Relaxed structures: SrPbGe2O6

A uniaxial stress strained SrPbGe2O6 along [001]. Positive strain is tensile. The atoms and the rest of the lattice relaxed, so that the only stress is the imposed one.

SrPbGe2O6 (P4/mmm), relaxed in PBEsol (Quantum ESPRESSO):
{"group": "P4/mmm", "cell": {"a": 5.401, "c": 3.824}, "sites": [["Ge", "2f", 0, 0.5, 0], ["O", "2e", 0, 0.5, 0.5], ["O", "4j", 0.2461, 0.2461, 0], ["Pb", "1d", 0.5, 0.5, 0.5], ["Sr", "1b", 0, 0, 0.5]]}

SrPbGe2O6 (P4/mmm), +0.75% uniaxial strain along [001], relaxed in PBEsol (Quantum ESPRESSO):
{"group": "P4/mmm", "cell": {"a": 5.39, "c": 3.853}, "sites": [["Ge", "2f", 0, 0.5, 0], ["O", "2e", 0, 0.5, 0.5], ["O", "4j", 0.2461, 0.2461, 0], ["Pb", "1d", 0.5, 0.5, 0.5], ["Sr", "1b", 0, 0, 0.5]]}

SrPbGe2O6 (P4/mmm), +1.5% uniaxial strain along [001], relaxed in PBEsol (Quantum ESPRESSO):
{"group": "P4/mmm", "cell": {"a": 5.379, "c": 3.882}, "sites": [["Ge", "2f", 0, 0.5, 0], ["O", "2e", 0, 0.5, 0.5], ["O", "4j", 0.2461, 0.2461, 0], ["Pb", "1d", 0.5, 0.5, 0.5], ["Sr", "1b", 0, 0, 0.5]]}

SrPbGe2O6 (P4/mmm), +2.25% uniaxial strain along [001], relaxed in PBEsol (Quantum ESPRESSO):
{"group": "P4/mmm", "cell": {"a": 5.368, "c": 3.91}, "sites": [["Ge", "2f", 0, 0.5, 0], ["O", "2e", 0, 0.5, 0.5], ["O", "4j", 0.2462, 0.2462, 0], ["Pb", "1d", 0.5, 0.5, 0.5], ["Sr", "1b", 0, 0, 0.5]]}

SrPbGe2O6 (P4/mmm), +2.25% uniaxial strain along [001], other dimensions held, relaxed in PBEsol (Quantum ESPRESSO):
{"group": "P4/mmm", "cell": {"a": 5.401, "c": 3.91}, "sites": [["Ge", "2f", 0, 0.5, 0], ["O", "2e", 0, 0.5, 0.5], ["O", "4j", 0.2462, 0.2462, 0], ["Pb", "1d", 0.5, 0.5, 0.5], ["Sr", "1b", 0, 0, 0.5]]}
